Relaxed crystal structures

Mn3O2(OH)2 (I213), relaxed in r2SCAN+U:
{"group": "I2_13", "cell": {"a": 7.541}, "sites": [["Mn", "12b", 0.8822, 0, 0.25], ["O", "8a", 0.0444, 0.0444, 0.0444], ["O", "8a", 0.2568, 0.2568, 0.2568], ["H", "8a", 0.1803, 0.1803, 0.1803]]}

MnO(OH)·H2O (P1), relaxed in r2SCAN+U:
{"group": "P1", "cell": {"a": 5.156, "b": 6.071, "c": 11.999, "alpha": 76.92, "beta": 78.11, "gamma": 65.03}, "sites": [["Mn", "1a", 0, 0, 0], ["Mn", "1a", 0.0389, 0.5005, 0.5026], ["Mn", "1a", 0.3271, 0.3348, 0.0027], ["Mn", "1a", 0.376, 0.8316, 0.5106], ["Mn", "1a", 0.6629, 0.6708, 0.9926], ["Mn", "1a", 0.7057, 0.1683, 0.5101], ["O", "1a", 0.0102, 0.924, 0.1653], ["O", "1a", 0.042, 0.5465, 0.3323], ["O", "1a", 0.0814, 0.0795, 0.8305], ["O", "1a", 0.1178, 0.1674, 0.5109], ["O", "1a", 0.2606, 0.6707, 0.9924], ["O", "1a", 0.2855, 0.2805, 0.1684], ["O", "1a", 0.2992, 0.7747, 0.6807], ["O", "1a", 0.4342, 0.3738, 0.8328], ["O", "1a", 0.4453, 0.9037, 0.3483], ["O", "1a", 0.4518, 0.496, 0.5107], ["O", "1a", 0.5551, 0.6289, 0.1757], ["O", "1a", 0.5934, 0.9975, 0.0041], ["O", "1a", 0.5969, 0.1024, 0.6751], ["O", "1a", 0.7076, 0.2077, 0.3402], ["O", "1a", 0.7935, 0.7227, 0.8261], ["O", "1a", 0.8247, 0.834, 0.5043], ["O", "1a", 0.9144, 0.3363, 0.0057], ["O", "1a", 0.9182, 0.4534, 0.6687], ["H", "1a", 0.1457, 0.4276, 0.2747], ["H", "1a", 0.2095, 0.1598, 0.8303], ["H", "1a", 0.2327, 0.9038, 0.7317], ["H", "1a", 0.2615, 0.0183, 0.3234], ["H", "1a", 0.3411, 0.7315, 0.1746], ["H", "1a", 0.3787, 0.6126, 0.7323], ["H", "1a", 0.4627, 0.1398, 0.1825], ["H", "1a", 0.5125, 0.2355, 0.7235], ["H", "1a", 0.6081, 0.7204, 0.2182], ["H", "1a", 0.6181, 0.0947, 0.3323], ["H", "1a", 0.6223, 0.367, 0.2906], ["H", "1a", 0.6421, 0.3001, 0.8336], ["H", "1a", 0.6823, 0.9449, 0.7314], ["H", "1a", 0.8666, 0.5712, 0.725], ["H", "1a", 0.9841, 0.7177, 0.8245], ["H", "1a", 0.9846, 0.2876, 0.7159], ["H", "1a", 0.9995, 0.0738, 0.1855], ["H", "1a", 0.9995, 0.7111, 0.2845]]}

GaO(OH)·H2O (P1), no spin, relaxed in r2SCAN+U:
{"group": "P1", "cell": {"a": 5.397, "b": 5.809, "c": 12.423, "alpha": 76.63, "beta": 76.83, "gamma": 62.49}, "sites": [["Ga", "1a", 0, 0, 0], ["Ga", "1a", 0.0105, 0.5061, 0.4954], ["Ga", "1a", 0.3282, 0.3391, 0.0003], ["Ga", "1a", 0.3485, 0.8405, 0.5023], ["Ga", "1a", 0.6784, 0.6836, 0.9616], ["Ga", "1a", 0.6705, 0.1758, 0.504], ["O", "1a", -0.0161, 0.9466, 0.1576], ["O", "1a", 0.0232, 0.5612, 0.3276], ["O", "1a", 0.0694, 0.0825, 0.8342], ["O", "1a", 0.0183, 0.171, 0.5039], ["O", "1a", 0.3366, 0.6711, 0.9903], ["O", "1a", 0.2946, 0.2787, 0.1594], ["O", "1a", 0.2597, 0.7815, 0.6768], ["O", "1a", 0.4273, 0.3678, 0.8331], ["O", "1a", 0.4154, 0.9229, 0.3442], ["O", "1a", 0.3482, 0.514, 0.5028], ["O", "1a", 0.5723, 0.6003, 0.1969], ["O", "1a", 0.6586, 0.9851, -0.0017], ["O", "1a", 0.5335, 0.1278, 0.6635], ["O", "1a", 0.695, 0.1962, 0.3432], ["O", "1a", 0.7707, 0.7387, 0.8039], ["O", "1a", 0.6996, 0.8317, 0.5089], ["O", "1a", 0.972, 0.3582, -0.0038], ["O", "1a", 0.8841, 0.4397, 0.6609], ["H", "1a", 0.1328, 0.4334, 0.2725], ["H", "1a", 0.1735, 0.184, 0.8295], ["H", "1a", 0.2124, 0.9128, 0.7274], ["H", "1a", 0.241, 0.0372, 0.3145], ["H", "1a", 0.3877, 0.6603, 0.1745], ["H", "1a", 0.3622, 0.6141, 0.726], ["H", "1a", 0.4797, 0.145, 0.174], ["H", "1a", 0.4701, 0.2613, 0.7133], ["H", "1a", 0.5389, 0.7272, 0.2461], ["H", "1a", 0.601, 0.091, 0.3322], ["H", "1a", 0.6372, 0.3641, 0.2854], ["H", "1a", 0.6312, 0.2752, 0.829], ["H", "1a", 0.6289, 0.9601, 0.7163], ["H", "1a", 0.8275, 0.57, 0.7131], ["H", "1a", 0.9524, 0.7438, 0.7865], ["H", "1a", 0.9689, 0.2725, 0.7098], ["H", "1a", 1.007, 0.0902, 0.1736], ["H", "1a", 0.9805, 0.7323, 0.2767]]}

Mn(OH)2 (P-3m1), relaxed in r2SCAN+U:
{"group": "P-3m1", "cell": {"a": 3.33, "c": 4.669}, "sites": [["Mn", "1a", 0, 0, 0], ["O", "2d", "1/3", "2/3", 0.2304], ["H", "2d", "1/3", "2/3", 0.4367]]}
